Relaxed surfaces of Cu6Si (R-3m)

Miller indices refer to the conventional cell with roughly a = 4.1 Å, c = 17.5 Å. A slab's termination, or an adsorbate's site, needn't be the most stable one. Unless it was free, the lattice is the bulk crystal's, which may come from another functional.

A (11-20) slab (30 Cu and 5 Si atoms), relaxed in RPBE with the first 7 atoms held:
35
Lattice="6.3655 0 0 -2.6799 6.6329 0 0 0 22.4005" pbc="T T F"
Si 0 0 11.2
Cu 2.308 0.932 11.2
Cu 4.719 1.906 11.2
Cu 0.695 2.853 11.2
Cu 2.991 3.78 11.2
Cu -1.033 4.726 11.2
Cu 1.378 5.701 11.2
Si 0 0 7.044
Cu 2.255 0.909 7.051
Cu 4.699 1.785 7.12
Cu 0.65 2.868 7.108
Cu 3.035 3.765 7.108
Cu -1.013 4.848 7.12
Cu 1.43 5.724 7.051
Cu 2.712 2.362 9.123
Si -1.34 3.316 9.063
Cu 0.974 4.271 9.123
Cu 4.328 0.431 9.173
Cu 0.288 1.393 9.165
Cu 3.398 5.24 9.165
Cu -0.643 6.202 9.173
Cu 4.328 0.431 13.227
Cu 0.288 1.393 13.236
Cu 3.398 5.24 13.236
Cu -0.643 6.202 13.227
Cu 2.712 2.362 13.277
Si -1.34 3.316 13.338
Cu 0.974 4.271 13.277
Cu 2.255 0.909 15.349
Cu 4.699 1.785 15.28
Cu 0.65 2.868 15.292
Cu 3.035 3.765 15.292
Cu -1.013 4.848 15.28
Cu 1.43 5.724 15.349
Si 0 0 15.356

A (11-20) slab with OH added as an adsorbate (30 Cu, 1 H, 1 O and 5 Si atoms), relaxed in RPBE with the first 21 atoms held:
37
Lattice="6.3655 0 0 -2.6799 6.6329 0 0 0 22.4005" pbc="T T F"
Si 0 0 5.794
Cu 2.255 0.909 5.801
Cu 1.43 5.724 5.801
Cu 4.699 1.785 5.87
Cu 0.65 2.868 5.858
Cu 3.035 3.765 5.858
Cu -1.013 4.848 5.87
Si -1.34 3.316 7.813
Cu 4.328 0.431 7.923
Cu 0.288 1.393 7.915
Cu 2.712 2.362 7.873
Cu 0.974 4.271 7.873
Cu 3.398 5.24 7.915
Cu -0.643 6.202 7.923
Si 0 0 9.95
Cu 2.308 0.932 9.95
Cu 4.719 1.906 9.95
Cu 0.695 2.853 9.95
Cu 2.991 3.78 9.95
Cu -1.033 4.726 9.95
Cu 1.378 5.701 9.95
Cu -0.988 6.268 11.898
Cu 3.994 0.51 11.96
Cu -0.002 1.46 12.015
Cu 2.393 2.455 12.036
Cu 0.642 4.363 12.02
Cu 3.075 5.27 12.027
Si 4.732 3.328 12.167
Cu 2.001 0.918 14.037
Cu -1.23 4.995 13.996
Cu 4.606 1.663 14.064
Cu 0.468 2.967 14.055
Cu 2.921 3.728 14.091
Cu 1.334 5.742 14.08
Si 3.519 6.614 14.888
O 6.168 0.014 16.579
H -2.101 6.259 17.014

A (11-20) slab with OH added as an adsorbate (30 Cu, 1 H, 1 O and 5 Si atoms), relaxed in RPBE with the first 21 atoms held:
37
Lattice="6.3655 0 0 -2.6799 6.6329 0 0 0 22.4005" pbc="T T F"
Si 0 0 5.794
Cu 2.255 0.909 5.801
Cu 1.43 5.724 5.801
Cu 4.699 1.785 5.87
Cu 0.65 2.868 5.858
Cu 3.035 3.765 5.858
Cu -1.013 4.848 5.87
Si -1.34 3.316 7.813
Cu 4.328 0.431 7.923
Cu 0.288 1.393 7.915
Cu 2.712 2.362 7.873
Cu 0.974 4.271 7.873
Cu 3.398 5.24 7.915
Cu -0.643 6.202 7.923
Si 0 0 9.95
Cu 2.308 0.932 9.95
Cu 4.719 1.906 9.95
Cu 0.695 2.853 9.95
Cu 2.991 3.78 9.95
Cu -1.033 4.726 9.95
Cu 1.378 5.701 9.95
Cu 4.626 0.306 11.992
Cu 0.549 1.388 11.986
Cu 3.016 2.292 11.966
Cu 1.25 4.171 12.039
Cu -0.378 6.086 12.02
Si -1.066 3.348 12.066
Cu 3.648 5.162 12.053
Cu 2.232 0.988 14.031
Cu 4.584 1.803 13.985
Cu 2.932 3.673 14.01
Si -0.037 0.159 14.101
Cu 0.508 2.765 14.129
Cu -1.235 4.954 14.177
Cu 1.483 5.83 14.227
O 0.384 4.469 15.339
H 0.305 4.482 16.306

A (11-20) slab with OH added as an adsorbate (30 Cu, 1 H, 1 O and 5 Si atoms), relaxed in RPBE with the first 21 atoms held:
37
Lattice="6.3655 0 0 -2.6799 6.6329 0 0 0 22.4005" pbc="T T F"
Si 0 0 5.794
Cu 2.255 0.909 5.801
Cu 1.43 5.724 5.801
Cu 4.699 1.785 5.87
Cu 0.65 2.868 5.858
Cu 3.035 3.765 5.858
Cu -1.013 4.848 5.87
Si -1.34 3.316 7.813
Cu 4.328 0.431 7.923
Cu 0.288 1.393 7.915
Cu 2.712 2.362 7.873
Cu 0.974 4.271 7.873
Cu 3.398 5.24 7.915
Cu -0.643 6.202 7.923
Si 0 0 9.95
Cu 2.308 0.932 9.95
Cu 4.719 1.906 9.95
Cu 0.695 2.853 9.95
Cu 2.991 3.78 9.95
Cu -1.033 4.726 9.95
Cu 1.378 5.701 9.95
Cu 0.597 1.321 11.929
Cu 4.642 0.417 12.004
Si -1.094 3.287 12.012
Cu 1.264 4.164 12.045
Cu 3.635 5.146 12.033
Cu -0.345 6.07 12.007
Cu 3.008 2.303 12.052
Cu 0.531 2.801 13.944
Si 6.293 0.034 14.027
Cu 2.154 0.875 14.063
Cu 2.843 3.747 14.134
Cu -1.053 4.914 14.143
Cu 1.352 5.748 14.075
Cu 4.582 1.661 14.231
O 4.478 3.367 15.362
H 4.385 3.388 16.328

A (11-20) slab with O2H added as an adsorbate (30 Cu, 1 H, 2 O and 5 Si atoms), relaxed in RPBE with the first 21 atoms held:
38
Lattice="6.3655 0 0 -2.6799 6.6329 0 0 0 22.4005" pbc="T T F"
Si 0 0 5.794
Cu 2.255 0.909 5.801
Cu 1.43 5.724 5.801
Cu 4.699 1.785 5.87
Cu 0.65 2.868 5.858
Cu 3.035 3.765 5.858
Cu -1.013 4.848 5.87
Si -1.34 3.316 7.813
Cu 4.328 0.431 7.923
Cu 0.288 1.393 7.915
Cu 2.712 2.362 7.873
Cu 0.974 4.271 7.873
Cu 3.398 5.24 7.915
Cu -0.643 6.202 7.923
Si 0 0 9.95
Cu 2.308 0.932 9.95
Cu 4.719 1.906 9.95
Cu 0.695 2.853 9.95
Cu 2.991 3.78 9.95
Cu -1.033 4.726 9.95
Cu 1.378 5.701 9.95
Cu 4.049 0.536 12.018
Cu 0.026 1.474 12.04
Cu 0.668 4.342 11.971
Cu 3.124 5.253 11.984
Cu -0.957 6.323 11.982
Cu 2.44 2.459 12.05
Si 4.749 3.298 12.064
Cu 0.751 2.94 14.008
Cu -0.905 4.835 13.98
Cu 1.457 5.645 14.037
Cu 4.87 1.712 14.145
Cu 3.172 3.866 14.121
Si 3.717 6.51 14.085
Cu 2.222 0.796 14.207
O 3.275 2.173 15.329
O 3.551 2.065 16.845
H 2.669 2.322 17.177

A (11-20) slab with O2H added as an adsorbate (30 Cu, 1 H, 2 O and 5 Si atoms), relaxed in RPBE with the first 21 atoms held:
38
Lattice="6.3655 0 0 -2.6799 6.6329 0 0 0 22.4005" pbc="T T F"
Si 0 0 5.794
Cu 2.255 0.909 5.801
Cu 1.43 5.724 5.801
Cu 4.699 1.785 5.87
Cu 0.65 2.868 5.858
Cu 3.035 3.765 5.858
Cu -1.013 4.848 5.87
Si -1.34 3.316 7.813
Cu 4.328 0.431 7.923
Cu 0.288 1.393 7.915
Cu 2.712 2.362 7.873
Cu 0.974 4.271 7.873
Cu 3.398 5.24 7.915
Cu -0.643 6.202 7.923
Si 0 0 9.95
Cu 2.308 0.932 9.95
Cu 4.719 1.906 9.95
Cu 0.695 2.853 9.95
Cu 2.991 3.78 9.95
Cu -1.033 4.726 9.95
Cu 1.378 5.701 9.95
Cu 3.937 0.431 11.987
Cu -0.035 1.55 11.994
Cu 2.404 2.451 11.979
Si 4.711 3.429 12.013
Cu -1.082 6.243 11.967
Cu 0.63 4.341 12.116
Cu 3.007 5.281 12.101
Cu 4.484 1.837 13.921
Cu 2.159 0.967 14.02
Cu 2.786 3.676 14.029
Si 6.278 0.193 14.075
Cu -1.301 4.887 14.081
Cu 0.426 2.759 14.24
Cu 1.419 5.867 14.219
O -0.342 4.001 15.647
O 0.747 4.985 16.107
H 0.199 5.597 16.64

A (11-20) slab with O2H added as an adsorbate (30 Cu, 1 H, 2 O and 5 Si atoms), relaxed in RPBE with the first 21 atoms held:
38
Lattice="6.3655 0 0 -2.6799 6.6329 0 0 0 22.4005" pbc="T T F"
Si 0 0 5.794
Cu 2.255 0.909 5.801
Cu 1.43 5.724 5.801
Cu 4.699 1.785 5.87
Cu 0.65 2.868 5.858
Cu 3.035 3.765 5.858
Cu -1.013 4.848 5.87
Si -1.34 3.316 7.813
Cu 4.328 0.431 7.923
Cu 0.288 1.393 7.915
Cu 2.712 2.362 7.873
Cu 0.974 4.271 7.873
Cu 3.398 5.24 7.915
Cu -0.643 6.202 7.923
Si 0 0 9.95
Cu 2.308 0.932 9.95
Cu 4.719 1.906 9.95
Cu 0.695 2.853 9.95
Cu 2.991 3.78 9.95
Cu -1.033 4.726 9.95
Cu 1.378 5.701 9.95
Cu 0.627 1.328 11.94
Cu 4.684 0.401 11.995
Cu 3.039 2.286 12.047
Si -1.075 3.279 12.023
Cu 1.282 4.145 12.047
Cu 3.662 5.133 12.035
Cu -0.309 6.079 11.996
Si 6.316 0.027 14.026
Cu 0.531 2.802 13.973
Cu 2.17 0.873 14.064
Cu 2.863 3.719 14.12
Cu -1.027 4.905 14.103
Cu 1.379 5.739 14.069
Cu 4.594 1.655 14.208
O 4.518 3.357 15.328
O 4.497 3.257 16.847
H 4.222 4.17 17.066

A (11-20) slab (30 Cu and 5 Si atoms), relaxed in RPBE with the first 21 atoms held:
35
Lattice="6.3655 0 0 -2.6799 6.6329 0 0 0 22.4005" pbc="T T F"
Si 0 0 5.794
Cu 2.255 0.909 5.801
Cu 1.43 5.724 5.801
Cu 4.699 1.785 5.87
Cu 0.65 2.868 5.858
Cu 3.035 3.765 5.858
Cu -1.013 4.848 5.87
Si -1.34 3.316 7.813
Cu 4.328 0.431 7.923
Cu 0.288 1.393 7.915
Cu 2.712 2.362 7.873
Cu 0.974 4.271 7.873
Cu 3.398 5.24 7.915
Cu -0.643 6.202 7.923
Si 0 0 9.95
Cu 2.308 0.932 9.95
Cu 4.719 1.906 9.95
Cu 0.695 2.853 9.95
Cu 2.991 3.78 9.95
Cu -1.033 4.726 9.95
Cu 1.378 5.701 9.95
Cu 3.993 0.511 12
Cu -0.013 1.473 12.006
Cu 2.392 2.466 12.027
Cu 0.643 4.363 12.017
Cu 3.078 5.278 12.005
Cu -1.004 6.29 11.964
Si 4.732 3.34 12.083
Cu -1.072 4.869 14.018
Si 6.311 0.012 14.104
Cu 2.202 0.933 14.097
Cu 4.655 1.782 14.066
Cu 0.606 2.921 14.058
Cu 3.006 3.745 14.07
Cu 1.384 5.709 14.099

A (10-17) slab (30 Cu and 5 Si atoms), relaxed in RPBE:
35
Lattice="4.1302 0 0 -2.0651 10.222 0 0 0 22.4671" pbc="T T F"
Cu 2 4.279 7.014
Cu 4.097 0.048 7.128
Cu 2.021 1.604 7.08
Si -0.045 2.969 7.125
Cu -0.072 5.768 7.133
Cu -0.034 8.746 7.142
Cu 2.014 7.255 7.166
Cu 2.281 0.003 9.141
Si 2.272 5.783 9.075
Cu 2.286 8.787 9.13
Cu 0.223 1.507 9.15
Cu 2.318 2.958 9.197
Cu 0.235 4.396 9.243
Cu 0.206 7.253 9.23
Cu 2.077 1.453 11.149
Cu 2.065 4.435 11.185
Cu 2.071 7.329 11.198
Si 0 8.762 11.234
Cu 0 2.868 11.282
Cu -0.012 5.849 11.318
Cu 2.06 10.195 11.269
Cu 1.859 0.05 13.237
Cu 1.831 2.906 13.224
Cu -0.253 4.344 13.27
Cu 1.842 5.795 13.317
Cu -0.216 7.3 13.326
Cu 1.844 8.737 13.338
Si -0.207 1.519 13.392
Cu 0.051 0.048 15.301
Cu 2.137 1.535 15.335
Si 2.11 4.334 15.342
Cu 2.099 7.255 15.34
Cu 0.034 8.778 15.325
Cu 0.044 5.699 15.387
Cu 0.065 3.024 15.453

A (10-17) slab with OH added as an adsorbate (60 Cu, 1 H, 1 O and 10 Si atoms), relaxed in RPBE with the first 42 atoms held:
72
Lattice="8.2605 0 0 -2.0651 10.222 0 0 0 22.4671" pbc="T T F"
Cu 2.021 1.604 5.83
Cu 6.152 1.604 5.83
Cu 2 4.279 5.764
Cu 6.131 4.279 5.764
Cu 4.097 0.048 5.878
Cu 8.227 0.048 5.878
Si -0.045 2.969 5.875
Si 4.086 2.969 5.875
Cu -0.072 5.768 5.883
Cu 4.059 5.768 5.883
Cu 2.014 7.255 5.916
Cu 6.144 7.255 5.916
Cu -0.034 8.746 5.892
Cu 4.097 8.746 5.892
Si 2.272 5.783 7.825
Si 6.403 5.783 7.825
Cu 2.281 0.003 7.891
Cu 6.411 0.003 7.891
Cu 0.223 1.507 7.9
Cu 4.354 1.507 7.9
Cu 2.318 2.958 7.947
Cu 6.449 2.958 7.947
Cu 2.286 8.787 7.88
Cu 6.416 8.787 7.88
Cu 0.235 4.396 7.993
Cu 4.365 4.396 7.993
Cu 0.206 7.253 7.98
Cu 4.336 7.253 7.98
Cu 2.077 1.453 9.899
Cu 6.207 1.453 9.899
Cu 2.065 4.435 9.935
Cu 6.196 4.435 9.935
Cu 2.071 7.329 9.948
Cu 6.201 7.329 9.948
Cu 0 2.868 10.032
Cu 4.13 2.868 10.032
Si 0 8.762 9.984
Si 4.13 8.762 9.984
Cu 2.06 10.195 10.019
Cu 6.19 10.195 10.019
Cu -0.012 5.849 10.068
Cu 4.118 5.849 10.068
Cu 6.033 0.061 11.933
Cu 1.988 2.924 11.916
Cu 5.922 2.87 12.044
Cu -0.194 4.243 12.018
Cu 3.98 4.44 12.021
Cu 6.072 5.826 11.996
Cu -0.194 7.384 12.037
Cu 1.732 0.009 12.087
Si -0.203 1.593 12.072
Cu 1.782 5.767 12.135
Cu 3.794 7.235 12.12
Cu 1.837 8.85 12.114
Si 3.883 1.352 12.2
Cu 5.887 8.633 12.174
Cu 7.816 0.176 13.973
Cu -0.456 5.694 14.048
Cu 3.759 8.853 14.007
Cu 5.65 1.389 14.111
Cu 1.49 1.735 14.067
Cu 3.689 2.992 14.107
Si 1.516 4.219 14.099
Si 5.655 4.479 14.08
Cu 5.572 7.022 14.116
Cu 1.638 7.267 14.119
Cu 3.499 0.121 14.199
Cu 7.588 3.03 14.245
Cu 3.494 5.594 14.23
Cu -0.722 8.601 14.171
O 0.914 8.775 15.404
H 0.867 8.771 16.374

A (10-17) slab with OH added as an adsorbate (60 Cu, 1 H, 1 O and 10 Si atoms), relaxed in RPBE with the first 42 atoms held:
72
Lattice="8.2605 0 0 -2.0651 10.222 0 0 0 22.4671" pbc="T T F"
Cu 2.021 1.604 5.83
Cu 6.152 1.604 5.83
Cu 2 4.279 5.764
Cu 6.131 4.279 5.764
Cu 4.097 0.048 5.878
Cu 8.227 0.048 5.878
Si -0.045 2.969 5.875
Si 4.086 2.969 5.875
Cu -0.072 5.768 5.883
Cu 4.059 5.768 5.883
Cu 2.014 7.255 5.916
Cu 6.144 7.255 5.916
Cu -0.034 8.746 5.892
Cu 4.097 8.746 5.892
Si 2.272 5.783 7.825
Si 6.403 5.783 7.825
Cu 2.281 0.003 7.891
Cu 6.411 0.003 7.891
Cu 0.223 1.507 7.9
Cu 4.354 1.507 7.9
Cu 2.318 2.958 7.947
Cu 6.449 2.958 7.947
Cu 2.286 8.787 7.88
Cu 6.416 8.787 7.88
Cu 0.235 4.396 7.993
Cu 4.365 4.396 7.993
Cu 0.206 7.253 7.98
Cu 4.336 7.253 7.98
Cu 2.077 1.453 9.899
Cu 6.207 1.453 9.899
Cu 2.065 4.435 9.935
Cu 6.196 4.435 9.935
Cu 2.071 7.329 9.948
Cu 6.201 7.329 9.948
Cu 0 2.868 10.032
Cu 4.13 2.868 10.032
Si 0 8.762 9.984
Si 4.13 8.762 9.984
Cu 2.06 10.195 10.019
Cu 6.19 10.195 10.019
Cu -0.012 5.849 10.068
Cu 4.118 5.849 10.068
Cu 5.992 0.074 11.948
Cu 1.903 2.921 11.929
Cu -0.29 4.257 11.975
Cu 3.935 4.422 12.001
Cu 6.021 5.833 12.004
Cu -0.234 7.341 12.046
Cu 1.8 8.826 12.049
Cu 1.703 0.034 12.061
Si -0.233 1.613 12.107
Cu 5.877 2.854 12.092
Cu 3.762 7.201 12.147
Cu 5.829 8.635 12.135
Si 3.831 1.423 12.175
Cu 1.732 5.708 12.152
Cu 7.8 0.134 13.979
Cu 1.579 7.383 14.044
Cu 3.685 8.842 14.039
Cu 5.586 1.339 14.125
Cu 1.537 1.666 14.117
Cu 3.657 3.037 14.116
Si 5.668 4.501 14.07
Cu -0.319 5.629 14.078
Cu 5.611 7.038 14.111
Cu -0.637 8.658 14.099
Cu 1.418 10.171 14.113
Cu 7.619 3.013 14.193
Cu 3.394 5.589 14.19
Si 1.516 4.056 14.923
O 1.618 4.189 16.607
H 0.822 4.517 17.053

A (10-17) slab (60 Cu and 10 Si atoms), relaxed in RPBE with the first 42 atoms held:
70
Lattice="8.2605 0 0 -2.0651 10.222 0 0 0 22.4671" pbc="T T F"
Cu 2.021 1.604 5.83
Cu 6.152 1.604 5.83
Cu 2 4.279 5.764
Cu 6.131 4.279 5.764
Cu 4.097 0.048 5.878
Cu 8.227 0.048 5.878
Si -0.045 2.969 5.875
Si 4.086 2.969 5.875
Cu -0.072 5.768 5.883
Cu 4.059 5.768 5.883
Cu 2.014 7.255 5.916
Cu 6.144 7.255 5.916
Cu -0.034 8.746 5.892
Cu 4.097 8.746 5.892
Si 2.272 5.783 7.825
Si 6.403 5.783 7.825
Cu 2.281 0.003 7.891
Cu 6.411 0.003 7.891
Cu 0.223 1.507 7.9
Cu 4.354 1.507 7.9
Cu 2.318 2.958 7.947
Cu 6.449 2.958 7.947
Cu 2.286 8.787 7.88
Cu 6.416 8.787 7.88
Cu 0.235 4.396 7.993
Cu 4.365 4.396 7.993
Cu 0.206 7.253 7.98
Cu 4.336 7.253 7.98
Cu 2.077 1.453 9.899
Cu 6.207 1.453 9.899
Cu 2.065 4.435 9.935
Cu 6.196 4.435 9.935
Cu 2.071 7.329 9.948
Cu 6.201 7.329 9.948
Cu 0 2.868 10.032
Cu 4.13 2.868 10.032
Si 0 8.762 9.984
Si 4.13 8.762 9.984
Cu 2.06 10.195 10.019
Cu 6.19 10.195 10.019
Cu -0.012 5.849 10.068
Cu 4.118 5.849 10.068
Cu 5.981 0.052 11.941
Cu 1.917 2.908 11.936
Cu -0.247 4.258 12.028
Cu 3.93 4.435 12.023
Cu 6.019 5.831 12.005
Cu -0.247 7.358 12.026
Cu 1.697 0.045 12.057
Si 3.855 1.405 12.145
Si -0.264 1.589 12.11
Cu 5.885 2.877 12.068
Cu 1.749 5.746 12.123
Cu 3.768 7.236 12.125
Cu 5.835 8.651 12.117
Cu 1.779 8.827 12.06
Cu 7.782 0.107 13.989
Cu 3.646 8.84 14.049
Cu 5.588 1.335 14.109
Cu 1.489 1.667 14.108
Cu 3.669 3.004 14.106
Si 1.489 4.202 14.104
Si 5.636 4.519 14.08
Cu -0.452 5.733 14.086
Cu 5.585 7.099 14.109
Cu 1.565 7.367 14.053
Cu -0.629 8.656 14.095
Cu 1.397 10.208 14.111
Cu 7.555 3.018 14.236
Cu 3.453 5.648 14.217

A (10-17) slab with O2H added as an adsorbate (60 Cu, 1 H, 2 O and 10 Si atoms), relaxed in RPBE with the first 42 atoms held:
73
Lattice="8.2605 0 0 -2.0651 10.222 0 0 0 22.4671" pbc="T T F"
Cu 2.021 1.604 5.83
Cu 6.152 1.604 5.83
Cu 2 4.279 5.764
Cu 6.131 4.279 5.764
Cu 4.097 0.048 5.878
Cu 8.227 0.048 5.878
Si -0.045 2.969 5.875
Si 4.086 2.969 5.875
Cu -0.072 5.768 5.883
Cu 4.059 5.768 5.883
Cu 2.014 7.255 5.916
Cu 6.144 7.255 5.916
Cu -0.034 8.746 5.892
Cu 4.097 8.746 5.892
Si 2.272 5.783 7.825
Si 6.403 5.783 7.825
Cu 2.281 0.003 7.891
Cu 6.411 0.003 7.891
Cu 0.223 1.507 7.9
Cu 4.354 1.507 7.9
Cu 2.318 2.958 7.947
Cu 6.449 2.958 7.947
Cu 2.286 8.787 7.88
Cu 6.416 8.787 7.88
Cu 0.235 4.396 7.993
Cu 4.365 4.396 7.993
Cu 0.206 7.253 7.98
Cu 4.336 7.253 7.98
Cu 2.077 1.453 9.899
Cu 6.207 1.453 9.899
Cu 2.065 4.435 9.935
Cu 6.196 4.435 9.935
Cu 2.071 7.329 9.948
Cu 6.201 7.329 9.948
Cu 0 2.868 10.032
Cu 4.13 2.868 10.032
Si 0 8.762 9.984
Si 4.13 8.762 9.984
Cu 2.06 10.195 10.019
Cu 6.19 10.195 10.019
Cu -0.012 5.849 10.068
Cu 4.118 5.849 10.068
Cu 1.973 2.941 11.896
Cu 5.989 0.092 11.991
Cu 3.96 4.474 12.014
Cu 6.049 5.855 11.977
Cu -0.235 7.378 11.985
Cu 1.681 0.007 12.064
Si -0.261 1.573 12.116
Cu -0.268 4.185 12.088
Cu 1.716 5.721 12.108
Cu 3.749 7.206 12.101
Cu 5.803 8.642 12.094
Cu 1.798 8.83 12.051
Cu 5.858 2.836 12.152
Si 3.836 1.354 12.262
Cu 1.473 1.714 13.988
Si 5.562 4.633 14.043
Cu 1.508 7.342 14.046
Cu 3.57 8.778 14.017
Cu 5.737 10.201 14.016
Cu 3.615 3.096 14.086
Si 1.426 4.234 14.106
Cu -0.515 5.779 14.069
Cu 5.496 7.112 14.1
Cu -0.686 8.515 14.106
Cu 1.266 10.071 14.147
Cu 5.4 1.284 14.194
Cu 3.372 5.678 14.232
Cu 7.509 3.166 14.429
O 6.546 1.89 15.708
O 7.408 0.678 16.105
H -0.105 1.132 16.545

A (10-17) slab with O2H added as an adsorbate (60 Cu, 1 H, 2 O and 10 Si atoms), relaxed in RPBE with the first 42 atoms held:
73
Lattice="8.2605 0 0 -2.0651 10.222 0 0 0 22.4671" pbc="T T F"
Cu 2.021 1.604 5.83
Cu 6.152 1.604 5.83
Cu 2 4.279 5.764
Cu 6.131 4.279 5.764
Cu 4.097 0.048 5.878
Cu 8.227 0.048 5.878
Si -0.045 2.969 5.875
Si 4.086 2.969 5.875
Cu -0.072 5.768 5.883
Cu 4.059 5.768 5.883
Cu 2.014 7.255 5.916
Cu 6.144 7.255 5.916
Cu -0.034 8.746 5.892
Cu 4.097 8.746 5.892
Si 2.272 5.783 7.825
Si 6.403 5.783 7.825
Cu 2.281 0.003 7.891
Cu 6.411 0.003 7.891
Cu 0.223 1.507 7.9
Cu 4.354 1.507 7.9
Cu 2.318 2.958 7.947
Cu 6.449 2.958 7.947
Cu 2.286 8.787 7.88
Cu 6.416 8.787 7.88
Cu 0.235 4.396 7.993
Cu 4.365 4.396 7.993
Cu 0.206 7.253 7.98
Cu 4.336 7.253 7.98
Cu 2.077 1.453 9.899
Cu 6.207 1.453 9.899
Cu 2.065 4.435 9.935
Cu 6.196 4.435 9.935
Cu 2.071 7.329 9.948
Cu 6.201 7.329 9.948
Cu 0 2.868 10.032
Cu 4.13 2.868 10.032
Si 0 8.762 9.984
Si 4.13 8.762 9.984
Cu 2.06 10.195 10.019
Cu 6.19 10.195 10.019
Cu -0.012 5.849 10.068
Cu 4.118 5.849 10.068
Cu 1.765 2.907 11.936
Cu 1.866 0.097 12.046
Cu 6 2.915 12.012
Cu 3.865 4.284 12.011
Cu -0.275 4.41 12.018
Cu 5.902 5.827 12.038
Cu 3.872 10.22 11.955
Si -0.241 1.434 12.126
Si 3.93 1.558 12.138
Cu 1.879 5.794 12.102
Cu -0.258 7.233 12.11
Cu 3.904 7.379 12.053
Cu 1.73 8.709 12.051
Cu 6.014 8.774 12.156
Cu 4.145 0.003 13.994
Cu 0.125 0.23 14.145
Cu 6.213 1.428 14.057
Cu 2.245 1.692 14.091
Cu -0.004 2.98 14.127
Si 2.138 4.221 14.09
Si 6.274 4.48 14.079
Cu 4.081 5.709 14.08
Cu 2.133 7.349 14.079
Cu 0.027 8.734 14.099
Cu 4.199 8.824 14.066
Cu 4.327 3.089 14.246
Cu 0.187 5.64 14.176
Cu 6.235 7.045 14.181
O -1.634 8.765 15.339
O -1.31 8.759 16.851
H 6.042 8.84 17.201

A (10-17) slab (60 Cu and 10 Si atoms), relaxed in RPBE with the first 42 atoms held:
70
Lattice="8.2605 0 0 -2.0651 10.222 0 0 0 22.4671" pbc="T T F"
Cu 2.021 1.604 5.83
Cu 6.152 1.604 5.83
Cu 2 4.279 5.764
Cu 6.131 4.279 5.764
Cu 4.097 0.048 5.878
Cu 8.227 0.048 5.878
Si -0.045 2.969 5.875
Si 4.086 2.969 5.875
Cu -0.072 5.768 5.883
Cu 4.059 5.768 5.883
Cu 2.014 7.255 5.916
Cu 6.144 7.255 5.916
Cu -0.034 8.746 5.892
Cu 4.097 8.746 5.892
Si 2.272 5.783 7.825
Si 6.403 5.783 7.825
Cu 2.281 0.003 7.891
Cu 6.411 0.003 7.891
Cu 0.223 1.507 7.9
Cu 4.354 1.507 7.9
Cu 2.318 2.958 7.947
Cu 6.449 2.958 7.947
Cu 2.286 8.787 7.88
Cu 6.416 8.787 7.88
Cu 0.235 4.396 7.993
Cu 4.365 4.396 7.993
Cu 0.206 7.253 7.98
Cu 4.336 7.253 7.98
Cu 2.077 1.453 9.899
Cu 6.207 1.453 9.899
Cu 2.065 4.435 9.935
Cu 6.196 4.435 9.935
Cu 2.071 7.329 9.948
Cu 6.201 7.329 9.948
Cu 0 2.868 10.032
Cu 4.13 2.868 10.032
Si 0 8.762 9.984
Si 4.13 8.762 9.984
Cu 2.06 10.195 10.019
Cu 6.19 10.195 10.019
Cu -0.012 5.849 10.068
Cu 4.118 5.849 10.068
Cu 1.854 0.117 12.026
Cu 1.756 2.893 11.954
Cu 5.972 2.924 12.032
Cu 3.834 4.29 12.016
Cu -0.28 4.409 12.031
Cu 5.879 5.794 12.013
Cu 1.727 8.71 12.024
Cu 3.853 10.216 11.959
Si -0.274 1.471 12.084
Cu 1.863 5.811 12.119
Cu -0.277 7.228 12.085
Cu 3.892 7.38 12.069
Si 3.92 1.555 12.175
Cu 6.001 8.78 12.155
Cu -0.076 8.734 14.047
Cu 2.036 10.182 14.013
Cu 0.092 0.169 14.083
Cu 6.188 1.398 14.063
Cu 2.185 1.648 14.124
Cu -0.052 2.983 14.131
Si 2.083 4.229 14.087
Si 6.233 4.509 14.101
Cu 4.048 5.723 14.091
Cu 6.198 7.126 14.087
Cu 2.089 7.396 14.092
Cu 4.223 8.824 14.106
Cu 4.281 3.087 14.243
Cu 0.129 5.7 14.191

A (10-17) slab with O2H added as an adsorbate (60 Cu, 1 H, 2 O and 10 Si atoms), relaxed in RPBE with the first 42 atoms held:
73
Lattice="8.2605 0 0 -2.0651 10.222 0 0 0 22.4671" pbc="T T F"
Cu 2.021 1.604 5.83
Cu 6.152 1.604 5.83
Cu 2 4.279 5.764
Cu 6.131 4.279 5.764
Cu 4.097 0.048 5.878
Cu 8.227 0.048 5.878
Si -0.045 2.969 5.875
Si 4.086 2.969 5.875
Cu -0.072 5.768 5.883
Cu 4.059 5.768 5.883
Cu 2.014 7.255 5.916
Cu 6.144 7.255 5.916
Cu -0.034 8.746 5.892
Cu 4.097 8.746 5.892
Si 2.272 5.783 7.825
Si 6.403 5.783 7.825
Cu 2.281 0.003 7.891
Cu 6.411 0.003 7.891
Cu 0.223 1.507 7.9
Cu 4.354 1.507 7.9
Cu 2.318 2.958 7.947
Cu 6.449 2.958 7.947
Cu 2.286 8.787 7.88
Cu 6.416 8.787 7.88
Cu 0.235 4.396 7.993
Cu 4.365 4.396 7.993
Cu 0.206 7.253 7.98
Cu 4.336 7.253 7.98
Cu 2.077 1.453 9.899
Cu 6.207 1.453 9.899
Cu 2.065 4.435 9.935
Cu 6.196 4.435 9.935
Cu 2.071 7.329 9.948
Cu 6.201 7.329 9.948
Cu 0 2.868 10.032
Cu 4.13 2.868 10.032
Si 0 8.762 9.984
Si 4.13 8.762 9.984
Cu 2.06 10.195 10.019
Cu 6.19 10.195 10.019
Cu -0.012 5.849 10.068
Cu 4.118 5.849 10.068
Cu 1.915 0.061 11.919
Cu 6.13 2.925 11.906
Cu 3.938 4.235 12.021
Cu -0.14 4.442 12.014
Cu 1.95 5.829 11.994
Cu 5.867 0.021 12.074
Si 3.929 1.596 12.076
Cu 1.79 2.861 12.05
Cu 5.918 5.764 12.12
Cu -0.323 7.235 12.12
Cu 3.945 7.388 12.053
Cu 5.972 8.855 12.142
Si -0.241 1.342 12.206
Cu 1.771 8.641 12.166
Cu 3.689 0.175 13.975
Cu 3.693 5.703 14.047
Cu -0.379 8.864 13.994
Cu 1.506 1.354 14.108
Cu 5.613 1.761 14.051
Cu -0.428 2.994 14.095
Si 5.66 4.228 14.086
Si 1.547 4.482 14.076
Cu 1.477 7.048 14.105
Cu 5.807 7.247 14.109
Cu 7.585 0.111 14.22
Cu 3.45 3.027 14.249
Cu -0.594 5.585 14.22
Cu 3.472 8.628 14.171
O 4.606 9.298 15.698
O 5.431 8.072 16.132
H 6.186 8.515 16.57
